Relaxed structures from a DFT study of an In dangling bond (backed by two P and one O) near the interface of Al2O3 on In-terminated InP(001)

They can include metastable forms and reference structures, such as a clean host or a free molecule. Learned potentials proposed many of the starting structures, and made any amorphous part.

A reaction's end (Al58FH2In56O98P48, net moment 1 μB), relaxed in r2SCAN:
263
Lattice="11.8136 0 0 0 11.8136 0 0.3338 0.4991 31.6408" pbc="T T T"
In 6.372 5.783 0.041
O 7.781 10.872 0.148
In 0.35 0.07 0.224
In 8.981 3.091 0.193
In 11.459 6.295 0.199
In 2.675 3.137 0.335
In 5.905 0.242 0.381
In 8.806 9.226 0.909
In 2.924 9.143 1.055
P 4.441 4.679 1.481
P 7.386 1.789 1.768
P 10.259 4.695 1.778
P 1.326 7.444 1.834
P 7.243 7.486 1.83
P 1.429 1.646 1.94
P 10.536 10.723 1.927
P 4.563 10.677 2.056
In 5.846 3.25 3.15
In 8.886 0.324 3.244
In 2.996 6.037 3.174
In 11.757 3.226 3.259
In 8.808 6.115 3.311
In 2.969 0.301 3.434
In 5.928 9.024 3.41
In 11.825 9.085 3.356
P 1.513 4.634 4.727
P 7.464 10.572 4.745
P 4.49 1.791 4.793
P 10.318 1.767 4.792
P 7.317 4.643 4.755
P 4.365 7.554 4.762
P 10.32 7.596 4.777
P 1.511 10.548 4.825
In 5.958 0.237 6.204
In 11.81 0.253 6.222
In 8.825 3.209 6.247
In 5.896 6.134 6.242
In 11.85 6.129 6.201
In 2.965 3.198 6.257
In 2.967 9.069 6.279
In 8.892 9.104 6.255
P 1.49 1.708 7.715
P 7.399 1.702 7.736
P 4.439 4.665 7.738
P 10.354 4.67 7.696
P 1.482 7.598 7.732
P 7.39 7.624 7.704
P 4.471 10.573 7.699
P 10.363 10.58 7.724
In 2.98 0.23 9.17
In 8.893 0.237 9.196
In 5.928 3.193 9.192
In 11.823 3.186 9.175
In 2.973 6.139 9.197
In 8.891 6.158 9.163
In 5.93 9.1 9.187
In 11.828 9.095 9.186
P 4.45 1.713 10.658
P 10.378 1.702 10.677
P 1.477 4.678 10.658
P 7.424 4.682 10.65
P 4.472 7.596 10.666
P 10.37 7.608 10.67
P 1.488 10.579 10.656
P 7.419 10.562 10.665
In 5.969 0.266 12.114
In 2.966 3.207 12.099
In 8.916 3.22 12.108
In 2.949 9.061 12.077
In 8.89 9.078 12.13
In 11.841 0.223 12.171
In 5.971 6.147 12.155
In 11.839 6.139 12.167
P 4.455 10.538 13.483
P 1.488 1.776 13.602
P 7.45 1.765 13.58
P 4.467 4.65 13.591
P 1.503 7.634 13.639
P 10.333 10.546 13.634
P 10.385 4.641 13.653
P 7.485 7.582 13.66
In 3.027 0.245 14.905
In 5.981 9.169 14.97
In 8.909 0.301 15.074
In 5.931 3.175 15.073
In 2.993 6.116 15.052
In 11.755 9.024 15.125
In 11.835 3.189 15.183
In 8.941 6.071 15.183
P 4.609 7.579 16.441
P 1.411 10.73 16.366
P 4.632 1.464 16.45
P 7.277 10.763 16.473
P 7.417 4.566 16.648
P 1.559 4.696 16.599
P 10.405 1.642 16.669
P 10.484 7.442 16.752
In 2.974 9.116 17.441
In 8.814 9.117 17.543
In 3.043 2.932 17.649
In 6.32 6.433 17.96
In 0.338 0.417 18.169
In 8.842 2.992 18.166
In 6.044 0.344 18.445
O 1.5 7.939 18.36
In 0.458 6.161 18.45
O 7.291 8.106 18.607
O 1.512 2.011 18.785
O 7.782 1.391 19.137
O 4.441 3.303 19.147
H 9.613 4.061 19.29
O 2.658 10.153 19.301
O 8.607 10.233 19.369
O 3.379 5.979 19.654
Al 1.301 8.995 19.735
O 4.311 0.669 19.754
O 5.611 10.228 19.82
O 0.691 4.58 19.905
Al 7.12 9.29 19.923
Al 4.596 4.809 19.985
O 6.076 5.805 19.97
O 11.398 9.319 19.974
O 11.546 11.758 20.101
Al 1.108 2.903 20.236
Al 10.09 10.64 20.317
Al 3.96 10.834 20.316
O 11.715 6.931 20.623
Al 4.365 2.221 20.729
Al 7.956 1.402 20.942
O 11.4 2.446 21.017
O 6.24 2.16 21.115
Al 3.071 6.801 21.122
O 2.256 8.323 21.087
O 2.585 2.921 21.22
O 9.522 0.437 21.328
Al 0.432 5.482 21.386
O 7.144 8.224 21.39
Al 6.188 6.701 21.535
Al 10.947 8.321 21.488
O 4.745 4.005 21.575
O 9.559 9.541 21.618
O 8.521 3.046 21.686
Al 11.369 0.764 21.773
O 3.161 10.647 21.989
Al 10.244 3.243 22.133
Al 6.682 3.665 22.102
O 2.099 5.643 22.123
O 4.522 6.902 22.127
O 7.293 11.942 22.128
O 4.258 1.175 22.335
O 10.908 4.877 22.39
O 1.221 0.899 22.546
Al 3.054 4.062 22.578
O 6.912 5.425 22.552
O 9.843 7.369 22.634
Al 2.143 9.25 22.616
Al 8.453 8.557 22.679
O 0.324 9.044 22.657
Al 5.938 1.069 22.782
Al 8.935 11.499 23.002
Al 2.841 12.14 22.989
O 10.832 11.46 23.214
O 10.943 2.333 23.485
O 6.487 2.678 23.557
Al 10.226 5.996 23.638
O 1.588 3.719 23.744
O 2.868 8.098 23.775
Al 1.003 2.039 23.946
O 4.125 4.74 23.856
Al 3.787 6.552 23.938
O 8.513 9.967 23.861
O 7.596 7.679 24.026
Al 11.743 10.194 23.966
O 8.8 1.091 24.16
Al 7.231 5.986 24.245
O 1.747 10.307 24.244
O 6.114 0.435 24.548
O 2.766 1.233 24.538
O 8.927 5.156 24.462
O 11.68 6.34 24.609
Al 7.296 1.735 24.776
O 5.286 6.8 24.849
Al 1.162 5.094 24.85
Al 10.264 1.636 25.103
Al 2.356 8.939 25.251
Al 8.14 8.934 25.29
O 12.048 1.418 25.409
Al 5.013 4.628 25.382
O 2.581 5.968 25.358
O 10.95 9.511 25.382
O 6.773 4.767 25.455
O 6.316 9.55 25.542
O 9.394 7.553 25.808
Al 8.497 4.126 25.936
Al 11.32 7.718 25.899
Al 3.694 1.429 26.042
Al 5.37 8.149 26.02
Al 6.038 11.227 25.994
O 4.601 3.01 26.102
O 10.189 3.3 26.07
O 7.841 2.47 26.232
O 1.055 4.268 26.431
O 1.199 8.304 26.401
O 3.695 8.716 26.358
O 9.728 0.429 26.49
O 4.55 11.822 26.7
Al 10.259 10.467 26.838
O 8.553 9.732 26.872
Al 0.79 0.925 26.961
O 4.47 5.383 26.994
Al 2.608 5.104 27.128
O 11.06 6.483 27.235
O 12.076 11.127 27.182
O 2.403 1.445 27.305
Al 11.481 3.557 27.258
Al 9.297 6.629 27.305
O 6.498 7.51 27.268
O 6.929 12.038 27.337
Al 8.394 1.205 27.508
O 8.613 5.003 27.531
Al 2.571 8.087 27.767
Al 4.797 3.676 27.865
O 11.603 1.946 28.039
O 1.902 6.421 28.11
O 3.078 3.81 28.339
Al 5.47 6.416 28.307
Al 7.613 8.932 28.258
O 10.798 9.392 28.362
Al 5.389 12.124 28.495
O 4.912 2.079 28.56
Al 12.073 6.111 28.605
O 4.102 7.598 28.599
O 6.037 9.794 28.641
O 6.025 4.732 28.713
O 8.782 7.514 28.683
Al 0.429 10.291 28.703
O 7.932 2.653 28.79
O 11.719 4.381 28.846
Al 3.13 1.918 28.925
O 2.016 9.517 28.867
Al 7.724 4.418 28.997
O 9.223 0.521 29.08
O 3.706 11.939 29.306
Al 10.84 1.121 29.427
H 7.412 2.127 29.431
Al 5.131 8.647 29.598
Al 9.983 8.431 29.678
O 8.498 9.672 29.693
O 11.44 7.118 29.824
O 6.113 7.213 29.939
O 11.896 11.596 29.863
O 6.529 12.229 29.942
Al 2.978 10.559 30.017
Al 8.068 11.32 30.044
Al 0.649 3.484 30.233
O 2.033 2.333 30.275
O 11.18 2.281 30.747
O 8.026 4.933 30.661
O 4.142 9.444 30.755
O 1.257 4.767 31.263
O 10.302 8.475 31.425
O 2.109 10.919 31.49
F 4.676 2.237 31.567

A reaction's end (Al58FH2In56O98P48, net moment 1 μB), relaxed in r2SCAN:
263
Lattice="11.8136 0 0 0 11.8136 0 0.3338 0.4991 31.6408" pbc="T T T"
O 7.394 10.567 0.02
In 9.009 2.991 0.25
In 11.475 6.039 0.231
In 0.2 11.739 0.154
In 5.77 0.159 0.253
In 2.475 2.998 0.326
In 8.547 9 0.712
H 4.834 5.351 0.888
In 2.868 9.095 0.99
P 7.327 1.675 1.633
P 4.097 4.478 1.726
P 10.329 10.493 1.731
P 1.253 7.406 1.798
P 1.224 1.506 1.904
P 10.17 4.591 1.851
P 6.969 7.384 1.856
P 4.446 10.673 2.032
In 5.857 3.162 3.127
In 8.799 0.175 3.15
In 11.651 3.113 3.311
In 2.795 6.035 3.307
In 8.645 6.112 3.26
In 11.692 9.027 3.292
In 2.837 0.239 3.404
In 5.841 9.054 3.413
P 4.401 1.742 4.733
P 7.244 4.588 4.748
P 10.215 7.535 4.74
P 10.186 1.629 4.762
P 1.362 4.558 4.786
P 4.27 7.548 4.771
P 1.375 10.485 4.788
P 7.367 10.577 4.766
In 5.858 0.231 6.212
In 11.715 0.186 6.223
In 8.74 3.13 6.225
In 2.911 3.156 6.248
In 5.8 6.096 6.218
In 11.717 6.09 6.224
In 8.808 9.066 6.225
In 2.851 9.036 6.271
P 1.418 1.66 7.687
P 4.366 4.632 7.735
P 10.247 4.605 7.693
P 1.381 7.559 7.73
P 7.31 7.583 7.677
P 4.374 10.541 7.681
P 10.275 10.524 7.727
P 7.309 1.675 7.75
In 2.91 0.204 9.169
In 8.819 0.204 9.192
In 5.863 3.182 9.206
In 11.766 3.152 9.159
In 2.898 6.115 9.187
In 8.809 6.126 9.156
In 5.858 9.074 9.161
In 11.755 9.064 9.198
P 1.413 4.649 10.649
P 4.386 1.689 10.655
P 10.32 1.672 10.663
P 7.36 4.665 10.663
P 4.41 7.573 10.651
P 10.298 7.571 10.668
P 7.348 10.53 10.657
P 1.425 10.553 10.655
In 5.918 0.252 12.111
In 2.917 3.194 12.098
In 8.877 3.205 12.104
In 2.907 9.05 12.074
In 8.838 9.062 12.126
In 11.793 0.211 12.171
In 5.919 6.146 12.159
In 11.789 6.122 12.165
P 4.413 10.527 13.487
P 1.446 1.762 13.601
P 7.414 1.75 13.573
P 4.423 4.639 13.586
P 1.462 7.623 13.631
P 10.289 10.532 13.63
P 10.346 4.625 13.656
P 7.443 7.573 13.665
In 2.996 0.246 14.913
In 2.965 6.119 15.049
In 5.959 9.178 14.976
In 8.888 0.304 15.077
In 5.906 3.176 15.067
In 11.733 9.029 15.124
In 11.815 3.189 15.187
In 8.912 6.067 15.186
P 4.622 1.459 16.445
P 4.587 7.585 16.437
P 1.381 10.737 16.379
P 7.268 10.763 16.482
P 7.386 4.571 16.649
P 1.544 4.698 16.6
P 10.393 1.642 16.672
P 10.469 7.441 16.751
In 2.96 9.129 17.439
In 3.054 2.948 17.643
In 8.822 9.132 17.555
In 6.312 6.464 17.957
In 0.336 0.443 18.195
In 8.841 3.011 18.161
O 1.502 7.947 18.376
In 6.061 0.358 18.453
In 0.45 6.178 18.451
O 7.293 8.129 18.618
O 1.528 2.035 18.784
O 7.811 1.394 19.136
O 4.456 3.318 19.14
H 9.625 4.104 19.254
O 2.684 10.153 19.307
O 8.646 10.239 19.387
O 4.325 0.684 19.744
O 3.43 6.011 19.657
Al 1.325 8.998 19.759
O 5.641 10.251 19.833
O 0.739 4.621 19.907
Al 7.149 9.313 19.94
Al 4.629 4.822 19.981
O 6.109 5.821 19.964
O 11.43 9.351 20.01
O 11.57 11.793 20.127
Al 1.137 2.935 20.234
Al 10.124 10.672 20.343
Al 3.983 10.848 20.317
Al 4.386 2.235 20.725
O 11.755 6.97 20.652
Al 7.991 1.411 20.944
O 11.42 2.485 20.985
O 6.27 2.166 21.102
Al 3.123 6.825 21.127
O 2.29 8.338 21.109
O 2.611 2.952 21.226
O 9.552 0.46 21.349
Al 0.489 5.516 21.394
O 7.188 8.244 21.403
Al 6.229 6.721 21.524
Al 10.987 8.361 21.524
O 4.786 4.016 21.569
O 8.554 3.067 21.672
O 9.59 9.585 21.657
Al 11.384 0.827 21.82
O 3.202 10.659 21.989
Al 10.279 3.279 22.119
Al 6.713 3.673 22.09
O 2.154 5.67 22.131
O 4.572 6.944 22.136
O 7.32 11.939 22.117
O 4.284 1.186 22.319
O 10.973 4.898 22.398
O 1.258 0.912 22.546
O 6.96 5.439 22.521
Al 3.095 4.086 22.59
Al 2.186 9.271 22.633
O 9.886 7.401 22.656
Al 8.486 8.578 22.705
O 0.369 9.08 22.698
Al 5.967 1.079 22.76
Al 8.961 11.5 23.012
Al 2.873 12.15 22.991
O 10.855 11.483 23.254
O 10.989 2.283 23.415
O 6.523 2.68 23.54
Al 10.321 6.035 23.648
O 1.629 3.743 23.771
O 4.178 4.787 23.841
O 2.917 8.13 23.807
Al 3.834 6.587 23.936
O 8.543 9.977 23.9
Al 1.059 2.05 23.956
O 7.615 7.689 24.049
Al 11.807 10.248 24.004
O 8.808 1.104 24.157
Al 7.356 5.971 24.191
O 1.828 10.367 24.247
O 9.005 5.146 24.381
O 6.113 0.439 24.516
O 2.802 1.297 24.515
O 11.78 6.368 24.613
Al 7.298 1.736 24.783
Al 1.229 5.098 24.904
O 5.283 6.805 24.922
Al 10.31 1.597 25.063
Al 8.198 8.936 25.325
Al 2.458 9.018 25.275
O 0.276 1.406 25.405
Al 5.066 4.751 25.39
O 6.84 4.79 25.395
O 2.675 5.938 25.424
O 11.041 9.56 25.431
O 6.368 9.575 25.607
O 9.509 7.548 25.736
Al 8.564 4.082 25.826
O 10.248 3.279 25.925
Al 11.451 7.785 25.89
Al 3.682 1.536 26.031
Al 6.006 11.259 25.964
O 4.609 3.111 26.099
Al 5.445 8.15 26.076
O 7.814 2.483 26.245
O 1.319 8.338 26.396
O 3.795 8.8 26.391
O 9.767 0.417 26.467
O 1.067 4.314 26.493
O 4.524 11.902 26.676
O 8.658 9.662 26.937
Al 10.325 10.493 26.914
Al 0.763 1.014 27.02
O 4.608 5.441 27.091
Al 11.412 3.623 27.244
Al 2.686 5.152 27.172
Al 9.446 6.593 27.205
O 11.205 6.6 27.249
O 2.39 1.569 27.29
O 6.666 7.528 27.269
O 0.293 11.196 27.251
O 6.888 12.063 27.293
O 8.814 4.978 27.353
Al 8.426 1.144 27.517
Al 2.699 8.154 27.805
Al 4.907 3.741 27.862
O 11.577 2.041 28.087
O 2.034 6.489 28.162
Al 5.716 6.367 28.334
Al 7.811 8.764 28.296
Al 5.346 0.477 28.432
O 3.168 3.896 28.39
O 10.907 9.384 28.429
O 4.899 2.167 28.559
O 8.898 2.533 28.638
O 6.374 4.602 28.579
Al 0.377 6.202 28.628
O 4.313 7.671 28.589
O 8.95 7.36 28.668
Al 8.111 4.111 28.78
O 11.677 4.5 28.824
Al 0.447 10.413 28.797
Al 3.102 2.034 28.908
O 2.061 9.585 28.852
O 6.432 9.753 28.936
O 9.071 11.959 28.995
Al 10.412 1.305 29.334
O 3.671 12.022 29.269
Al 10.132 8.303 29.68
Al 5.329 8.599 29.703
O 8.697 9.452 29.847
O 11.695 11.779 29.849
O 6.316 7.123 29.936
O 11.693 7.259 29.898
Al 7.759 11.006 29.871
O 6.395 12.206 29.867
Al 3.06 10.584 29.97
O 1.906 2.377 30.214
Al 0.477 3.464 30.153
O 8.622 4.71 30.351
O 10.881 2.429 30.737
O 4.234 9.479 30.727
In 7.909 6.529 31.237
O 1.097 4.706 31.258
O 9.831 7.771 31.423
O 2.044 10.847 31.378
F 4.516 2.216 31.536

A reaction's end (Al58FH2In56O98P48, net moment 1 μB), relaxed in r2SCAN:
263
Lattice="11.8136 0 0 0 11.8136 0 0.3338 0.4991 31.6408" pbc="T T T"
In 0.444 0.108 0.129
O 7.857 10.921 0.147
In 9.045 3.103 0.158
In 11.391 6.48 0.233
In 5.963 0.215 0.386
In 2.722 3.291 0.448
In 8.835 9.294 1.009
In 2.958 9.143 1.057
P 4.494 4.818 1.481
P 7.439 1.833 1.692
P 10.298 4.715 1.716
P 7.226 7.574 1.836
P 1.463 1.667 1.899
P 1.331 7.484 1.862
P 10.61 10.805 1.91
P 4.572 10.711 2.054
In 5.884 3.343 3.08
In 8.931 0.372 3.226
In 11.8 3.262 3.236
In 3.003 6.046 3.197
In 8.793 6.16 3.249
In 2.985 0.342 3.43
In 5.979 9.096 3.441
In 11.847 9.154 3.366
P 4.537 1.853 4.735
P 1.504 4.671 4.747
P 7.347 4.681 4.732
P 10.328 7.623 4.737
P 10.345 1.823 4.775
P 4.377 7.611 4.751
P 1.539 10.598 4.838
P 7.49 10.671 4.76
In 5.972 0.316 6.207
In 11.825 0.301 6.217
In 2.998 3.232 6.23
In 8.846 3.256 6.236
In 5.909 6.177 6.211
In 11.842 6.176 6.202
In 8.907 9.14 6.224
In 2.99 9.105 6.285
P 1.518 1.75 7.699
P 7.418 1.761 7.739
P 4.459 4.705 7.718
P 10.36 4.713 7.699
P 1.489 7.637 7.725
P 7.403 7.663 7.681
P 4.491 10.626 7.69
P 10.377 10.614 7.705
In 2.991 0.265 9.166
In 8.903 0.267 9.181
In 5.938 3.241 9.192
In 11.842 3.224 9.161
In 2.982 6.169 9.18
In 8.891 6.199 9.159
In 5.945 9.138 9.169
In 11.836 9.133 9.18
P 4.483 7.63 10.647
P 1.497 10.613 10.649
P 4.461 1.75 10.65
P 10.392 1.734 10.659
P 1.49 4.711 10.65
P 7.431 4.723 10.652
P 10.377 7.644 10.664
P 7.431 10.594 10.655
In 5.974 0.292 12.104
In 2.972 3.234 12.095
In 8.924 3.245 12.096
In 2.956 9.086 12.065
In 8.895 9.107 12.127
In 11.845 0.253 12.164
In 5.972 6.182 12.152
In 11.844 6.168 12.157
P 4.46 10.562 13.473
P 1.493 1.801 13.598
P 7.457 1.79 13.57
P 4.471 4.678 13.585
P 10.39 4.666 13.643
P 1.508 7.66 13.63
P 10.339 10.573 13.629
P 7.489 7.609 13.657
In 3.028 0.262 14.9
In 2.991 6.136 15.047
In 5.978 9.189 14.967
In 8.907 0.321 15.07
In 5.934 3.196 15.064
In 11.758 9.044 15.121
In 11.833 3.209 15.177
In 8.944 6.093 15.178
P 4.636 1.481 16.441
P 4.606 7.595 16.439
P 1.415 10.745 16.366
P 7.278 10.777 16.469
P 7.421 4.58 16.64
P 1.558 4.712 16.594
P 10.403 1.66 16.664
P 10.492 7.457 16.747
In 2.967 9.124 17.446
In 8.811 9.122 17.534
In 3.033 2.937 17.636
In 6.313 6.436 17.956
In 0.325 0.423 18.168
In 8.837 3 18.166
In 6.038 0.347 18.44
O 1.494 7.947 18.364
In 0.47 6.162 18.463
O 7.292 8.107 18.599
O 1.504 2.018 18.773
O 7.778 1.393 19.129
O 4.419 3.304 19.145
H 9.594 4.07 19.297
O 2.66 10.143 19.313
O 8.608 10.23 19.363
O 4.302 0.661 19.743
O 3.341 5.973 19.672
Al 1.304 8.991 19.75
O 5.612 10.227 19.817
O 0.68 4.578 19.909
Al 7.121 9.287 19.919
Al 4.567 4.809 19.988
O 6.041 5.813 19.962
O 11.404 9.319 19.996
O 11.535 11.761 20.096
Al 1.095 2.899 20.228
Al 10.089 10.634 20.317
Al 3.962 10.826 20.32
O 11.713 6.925 20.634
Al 4.347 2.216 20.717
Al 7.948 1.395 20.934
O 11.386 2.442 21.002
O 6.226 2.156 21.1
O 2.245 8.31 21.106
O 2.565 2.908 21.222
Al 3.051 6.785 21.15
O 9.511 0.427 21.325
Al 0.418 5.471 21.397
O 7.128 8.215 21.383
Al 6.163 6.698 21.533
Al 10.943 8.316 21.5
O 4.721 3.997 21.577
O 9.544 9.53 21.612
O 8.507 3.036 21.683
Al 11.353 0.768 21.783
O 3.164 10.621 21.997
Al 10.232 3.233 22.128
Al 6.666 3.658 22.093
O 2.082 5.62 22.146
O 4.504 6.875 22.15
O 7.277 11.93 22.112
O 4.242 1.162 22.315
O 10.897 4.861 22.398
O 1.216 0.878 22.542
O 6.886 5.416 22.536
Al 3.035 4.038 22.587
O 9.836 7.361 22.634
Al 2.134 9.229 22.638
Al 8.44 8.539 22.67
O 0.313 9.027 22.684
Al 5.922 1.061 22.757
Al 8.925 11.48 22.989
Al 2.836 12.118 22.974
O 10.82 11.438 23.208
O 10.94 2.279 23.45
O 6.458 2.665 23.543
Al 10.213 5.99 23.646
O 1.577 3.689 23.767
O 2.848 8.065 23.803
Al 0.987 2.01 23.943
O 4.108 4.689 23.89
O 8.501 9.952 23.852
Al 3.772 6.516 23.978
O 7.574 7.663 24.015
Al 11.735 10.191 23.986
O 8.782 1.075 24.137
Al 7.195 5.972 24.232
O 1.747 10.295 24.255
O 8.891 5.141 24.418
O 6.086 0.429 24.528
O 2.776 1.198 24.529
O 11.678 6.312 24.616
Al 7.281 1.721 24.754
Al 1.145 5.056 24.886
O 5.266 6.8 24.869
Al 10.249 1.603 25.092
Al 2.354 8.936 25.269
Al 8.139 8.915 25.274
O 12.04 1.375 25.4
Al 5.003 4.518 25.399
O 6.741 4.734 25.42
O 2.577 5.912 25.408
O 10.954 9.525 25.417
O 6.31 9.537 25.525
O 9.414 7.548 25.753
Al 8.488 4.092 25.878
Al 11.33 7.722 25.887
Al 3.686 1.334 26.032
O 10.186 3.285 25.986
Al 5.352 8.151 26.02
Al 6.065 11.219 25.959
O 7.783 2.46 26.209
O 4.624 2.9 26.192
O 1.203 8.275 26.405
O 3.685 8.715 26.385
O 9.709 0.427 26.475
O 1.028 4.225 26.469
O 4.559 11.749 26.711
O 8.527 9.698 26.872
Al 10.224 10.486 26.88
Al 0.74 0.927 26.982
O 4.477 5.292 27.032
Al 2.583 5.048 27.174
O 11.071 6.515 27.24
O 12.052 11.127 27.232
O 2.397 1.382 27.292
Al 11.392 3.561 27.266
Al 9.308 6.635 27.255
O 6.496 7.509 27.255
O 6.928 11.996 27.342
O 8.632 5.035 27.396
Al 8.395 1.224 27.557
Al 2.554 8.044 27.776
Al 4.821 3.651 27.894
O 11.558 1.958 28.047
O 1.887 6.378 28.145
Al 7.566 8.875 28.224
Al 5.549 6.337 28.296
O 3.096 3.709 28.386
O 10.738 9.44 28.428
Al 5.424 11.712 28.495
Al 12.043 6.119 28.631
O 4.109 7.507 28.578
O 8.781 7.497 28.639
O 5.892 9.791 28.564
O 4.967 2.053 28.742
O 8.553 2.619 28.681
O 6.17 4.609 28.658
O 11.685 4.395 28.85
Al 0.369 10.338 28.779
Al 3.027 1.82 28.931
Al 7.932 4.213 28.853
O 1.955 9.485 28.884
O 9.22 12.095 29.035
O 3.7 11.867 29.271
Al 10.662 1.205 29.418
Al 5.109 8.557 29.586
H 5.251 2.122 29.678
Al 9.908 8.437 29.679
O 8.327 9.567 29.727
O 11.401 7.135 29.844
O 6.163 7.166 29.881
O 11.805 11.696 29.894
Al 2.969 10.482 29.999
O 6.437 12.023 29.982
Al 8.052 11.252 30.056
O 1.826 2.126 30.198
Al 0.619 3.456 30.205
O 8.35 4.818 30.454
O 10.956 2.443 30.735
O 4.136 9.375 30.741
O 1.346 4.679 31.212
F 4.712 2.331 31.36
O 10.268 8.555 31.423
O 2.109 10.869 31.46
In 6.995 6.208 31.569
